Relaxed structures: I4/mcm Ba3SiO5(112) on Cmcm Ta3N5(001)

1 cell of Ba3SiO5(112) on 4 of Ta3N5(001), with [11-1] along [100]; the film is strained by +1.8% and −0.1% in the plane and −0.3% along its normal. The learned potential PET-MAD placed the film on the substrate, for up to three pairs of terminations. DFT then relaxed up to 6 Å on each side of the interface, with the rest of the substrate held and the rest of the film rigid, and the same atoms of each slab alone.

The interface (30 Ba, 100 N, 50 O, 10 Si and 60 Ta atoms), relaxed in r2SCAN+rVV10:
250
Lattice="-7.7481 0 0 0 -10.2404 0 0 0 57.6" pbc="T T F"
N -5.814 -8.221 6.515
N -1.94 -8.221 6.515
N -3.877 -3.101 6.515
N -0.003 -3.101 6.515
Ta -3.877 -8.779 6.78
Ta -0.003 -8.779 6.78
Ta -5.814 -3.659 6.78
Ta -1.94 -3.659 6.78
N -5.813 -5.424 7.237
N -1.939 -5.424 7.237
N -3.876 -0.303 7.237
N -0.002 -0.303 7.237
Ta -5.812 -7 8.34
Ta -1.938 -7 8.34
Ta -3.875 -1.879 8.34
Ta -0.001 -1.879 8.34
N -3.875 -7.733 8.45
N -0.001 -7.733 8.45
N -5.812 -2.613 8.45
N -1.938 -2.613 8.45
N -5.809 -5.583 9.848
N -1.935 -5.583 9.848
N -7.746 -0.463 9.848
N -3.873 -0.463 9.848
N -5.812 -8.254 10.252
N -1.938 -8.254 10.252
N -3.875 -3.133 10.252
N -0.001 -3.133 10.252
Ta -7.745 -8.86 10.449
Ta -3.872 -8.86 10.449
Ta -5.809 -3.74 10.449
Ta -1.935 -3.74 10.449
Ta -5.811 -6.489 11.662
Ta -1.937 -6.489 11.662
Ta -3.874 -1.369 11.662
Ta 0 -1.369 11.662
N -3.874 -7.083 11.802
N 0 -7.083 11.802
N -5.811 -1.963 11.802
N -1.937 -1.963 11.802
N -3.874 -9.759 12.269
N 0 -9.759 12.269
N -5.811 -4.639 12.269
N -1.937 -4.639 12.269
Ta -3.874 -8.224 13.613
Ta 0 -8.224 13.613
N -5.811 -7.547 13.613
N -1.937 -7.547 13.613
Ta -5.811 -3.104 13.613
Ta -1.937 -3.104 13.613
N -3.874 -2.426 13.613
N 0 -2.426 13.613
N -3.874 -9.759 14.957
N 0 -9.759 14.957
N -5.811 -4.639 14.957
N -1.937 -4.639 14.957
N -3.874 -7.083 15.425
N 0 -7.083 15.425
N -5.811 -1.963 15.425
N -1.937 -1.963 15.425
Ta -5.811 -6.489 15.565
Ta -1.937 -6.489 15.565
Ta -3.874 -1.369 15.565
Ta 0 -1.369 15.565
Ta -3.874 -8.872 16.798
Ta 0 -8.872 16.798
Ta -5.811 -3.752 16.798
Ta -1.937 -3.752 16.798
N -5.811 -8.278 16.938
N -1.937 -8.278 16.938
N -3.874 -3.158 16.938
N 0 -3.158 16.938
N -5.811 -5.602 17.405
N -1.937 -5.602 17.405
N -3.874 -0.482 17.405
N 0 -0.482 17.405
N -3.874 -7.814 18.749
N 0 -7.814 18.749
Ta -5.811 -7.136 18.749
Ta -1.937 -7.136 18.749
N -5.811 -2.694 18.749
N -1.937 -2.694 18.749
Ta -3.874 -2.016 18.749
Ta 0 -2.016 18.749
N -5.811 -5.602 20.093
N -1.937 -5.602 20.093
N -3.874 -0.482 20.093
N 0 -0.482 20.093
N -5.811 -8.278 20.561
N -1.937 -8.278 20.561
N -3.874 -3.158 20.561
N 0 -3.158 20.561
Ta -3.874 -8.872 20.701
Ta 0 -8.872 20.701
Ta -5.811 -3.752 20.701
Ta -1.937 -3.752 20.701
Ta -5.811 -6.489 21.934
Ta -1.937 -6.489 21.934
Ta -3.874 -1.369 21.934
Ta 0 -1.369 21.934
N -3.874 -7.083 22.074
N 0 -7.083 22.074
N -5.811 -1.963 22.074
N -1.937 -1.963 22.074
N -3.874 -9.759 22.541
N 0 -9.759 22.541
N -5.811 -4.639 22.541
N -1.937 -4.639 22.541
Ta -3.874 -8.224 23.885
Ta 0 -8.224 23.885
N -5.811 -7.547 23.885
N -1.937 -7.547 23.885
Ta -5.811 -3.104 23.885
Ta -1.937 -3.104 23.885
N -3.874 -2.426 23.885
N 0 -2.426 23.885
N -3.874 -9.759 25.229
N 0 -9.759 25.229
N -5.811 -4.639 25.229
N -1.937 -4.639 25.229
N -3.874 -7.083 25.697
N 0 -7.083 25.697
N -5.811 -1.963 25.697
N -1.937 -1.963 25.697
Ta -5.811 -6.489 25.837
Ta -1.937 -6.489 25.837
Ta -3.874 -1.369 25.837
Ta 0 -1.369 25.837
Ta -3.866 -8.836 27.049
Ta -5.812 -3.748 27.045
Ta -1.936 -3.737 27.03
Ta -0.012 -8.847 27.058
N -5.813 -8.266 27.247
N -1.937 -8.264 27.207
N -7.742 -3.161 27.225
N -3.88 -3.141 27.238
N -5.809 -5.588 27.641
N -1.942 -5.597 27.672
N -3.854 -0.457 27.662
N -0.029 -0.472 27.666
N -3.843 -7.756 29.049
N -1.938 -2.611 28.954
N -0.033 -7.837 29.064
Ta -5.827 -7.075 29.096
Ta -1.914 -7.041 29.121
N -5.81 -2.621 29.084
Ta -7.718 -1.888 29.096
Ta -3.904 -1.871 29.09
N -5.874 -5.496 30.318
N -1.837 -5.604 30.406
N -7.642 -0.476 30.403
N -3.927 -0.387 30.374
Ta -1.932 -3.752 30.549
Ta -7.693 -8.947 30.845
Ta -3.902 -8.825 30.799
N -5.832 -8.204 30.761
Ta -5.802 -3.746 30.812
N -0.081 -3.254 30.905
N -3.813 -3.16 30.901
N -1.915 -8.386 31.04
Ba -7.484 -6.053 32.564
O -4.414 -9.033 32.813
O -5.9 -3.797 32.822
Ba -4.32 -1.417 32.912
O -7.199 -8.898 32.959
Si -5.735 -8.637 33.777
Ba -2.063 -8.761 33.861
O -5.668 -7.096 34.202
O -1.664 -6.234 34.443
O -2.27 -1.113 34.423
Si -5.726 -3.694 34.462
Ba -1.498 -3.611 34.71
O -4.149 -3.825 34.82
O -6.219 -2.229 34.974
O -5.642 -9.559 35.109
O -6.739 -4.75 35.149
Ba -3.813 -6.168 36.051
Ba -0.019 -0.514 36.086
Ba -7.695 -6.899 36.216
Ba -3.872 -1.141 36.414
O -2.344 -8.792 36.484
O -1.376 -2.4 37.416
O -1.383 -5.008 37.47
Ba -6.493 -3.67 37.617
O -3.734 -3.662 37.859
Si -2.132 -8.784 38.106
O -5.996 -6.288 38.101
Si -2.109 -3.696 38.118
O -6.084 -1.05 38.127
O -0.52 -8.793 38.41
Ba -5.538 -8.792 38.633
O -2.857 -10.107 38.776
O -2.857 -7.478 38.774
O -1.951 -3.676 39.753
Ba -0.365 -6.229 40.001
Ba -4.24 -5.538 40.002
Ba -4.238 -1.807 39.999
Ba -0.365 -1.117 40.003
O -6.523 -3.673 40.25
O -5.62 -10.109 41.228
O -5.617 -7.48 41.229
Ba -2.945 -8.793 41.37
O -0.208 -8.79 41.592
Si -6.341 -8.794 41.897
O -2.482 -6.232 41.893
Si -6.363 -3.672 41.885
O -2.48 -1.113 41.893
O -4.749 -3.672 42.188
Ba -2.018 -3.672 42.411
O -7.085 -4.986 42.554
O -7.086 -2.357 42.552
O -6.179 -8.796 43.531
Ba -0.719 -6.927 43.778
Ba -4.594 -6.237 43.781
Ba -4.593 -1.109 43.779
Ba -0.72 -0.418 43.78
O -3.004 -8.793 44.028
O -2.1 -4.989 45.006
O -2.097 -2.359 45.008
Ba -7.173 -3.672 45.148
O -4.436 -3.67 45.37
Si -2.844 -8.792 45.663
O -6.708 -6.233 45.67
Si -2.822 -3.674 45.675
O -6.711 -1.112 45.671
O -1.22 -8.781 45.934
Ba -6.202 -8.806 46.136
O -3.555 -10.102 46.36
O -3.561 -7.49 46.361
O -2.666 -3.696 47.324
Ba -1.031 -6.306 47.541
Ba -4.96 -5.524 47.481
Ba -1.06 -1.119 47.473
O -7.123 -3.572 47.725
Ba -4.972 -1.759 47.704
O -6.368 -10.037 48.566
O -6.487 -7.427 48.588
Ba -3.642 -8.812 49.033
O -0.969 -8.903 49.095
Si -7.09 -8.772 49.313
Si -7.144 -3.679 49.37
O -2.917 -1.048 49.636
O -3.681 -6.304 49.688
O -0.218 -5.018 49.822
O -5.561 -3.791 49.797
Ba -2.73 -3.821 49.937
O -0.211 -2.406 49.967
O -6.758 -8.733 50.9
Ba -5.875 -6.244 50.917
Ba -1.028 -0.447 51.076

The strained slab of I4/mcm Ba3SiO5(112) alone (30 Ba, 50 O and 10 Si atoms), relaxed in r2SCAN+rVV10:
90
Lattice="-7.7481 0 0 0 -10.2404 0 0 0 32" pbc="T T F"
Ba -3.92 -1.816 6.826
Ba -6.809 -6.21 6.986
O -5.951 -3.716 6.999
O -4.742 -10.063 7.925
Ba -2.235 -8.649 7.959
O -7.142 -8.662 8.096
O -4.734 -7.448 8.062
O -1.267 -6.159 8.183
O -2.051 -1.184 8.28
Si -5.559 -8.788 8.52
Si -5.622 -3.682 8.591
O -3.995 -3.561 8.8
Ba -1.309 -3.654 8.902
O -6.229 -5.03 9.305
O -6.334 -2.42 9.345
O -5.575 -8.886 10.163
Ba -7.744 -0.449 10.191
Ba -0.003 -6.942 10.412
Ba -3.94 -6.167 10.356
Ba -3.904 -1.094 10.416
O -2.292 -8.767 10.565
O -1.435 -4.966 11.513
O -1.427 -2.356 11.525
Ba -6.529 -3.647 11.764
O -3.769 -3.662 11.963
Si -2.136 -8.789 12.212
O -5.994 -6.24 12.232
Si -2.145 -3.66 12.22
O -6.066 -1.093 12.258
O -0.525 -8.789 12.517
Ba -5.542 -8.789 12.739
O -2.861 -10.103 12.883
O -2.862 -7.474 12.881
O -1.955 -3.672 13.86
Ba -0.369 -6.226 14.108
Ba -4.245 -5.535 14.109
Ba -4.243 -1.804 14.107
Ba -0.37 -1.113 14.11
O -6.528 -3.67 14.357
O -5.624 -10.105 15.335
O -5.622 -7.476 15.336
Ba -2.949 -8.789 15.477
O -0.212 -8.787 15.698
Si -6.346 -8.791 16.004
O -2.487 -6.228 16
Si -6.368 -3.668 15.992
O -2.485 -1.11 15.999
O -4.753 -3.669 16.295
Ba -2.023 -3.669 16.518
O -7.09 -4.983 16.661
O -7.09 -2.354 16.659
O -6.184 -8.793 17.638
Ba -0.723 -6.924 17.884
Ba -4.598 -6.234 17.888
Ba -4.598 -1.105 17.886
Ba -0.725 -0.414 17.887
O -3.008 -8.79 18.135
O -2.105 -4.985 19.113
O -2.102 -2.356 19.114
Ba -7.178 -3.669 19.255
O -4.441 -3.667 19.477
Si -2.848 -8.789 19.77
O -6.713 -6.23 19.777
Si -2.826 -3.671 19.782
O -6.715 -1.108 19.778
O -1.224 -8.777 20.041
Ba -6.207 -8.803 20.243
O -3.56 -10.099 20.466
O -3.566 -7.486 20.468
O -2.67 -3.692 21.431
Ba -1.036 -6.303 21.648
Ba -4.964 -5.52 21.588
Ba -1.064 -1.115 21.58
O -7.127 -3.568 21.832
Ba -4.977 -1.756 21.811
O -6.373 -10.034 22.673
O -6.491 -7.423 22.695
Ba -3.647 -8.809 23.14
O -0.974 -8.9 23.202
Si -7.095 -8.769 23.42
Si -7.148 -3.676 23.477
O -2.922 -1.045 23.743
O -3.686 -6.3 23.795
O -0.222 -5.014 23.929
O -5.565 -3.788 23.904
Ba -2.734 -3.818 24.044
O -0.216 -2.403 24.074
O -6.763 -8.73 25.007
Ba -5.879 -6.241 25.024
Ba -1.033 -0.444 25.183
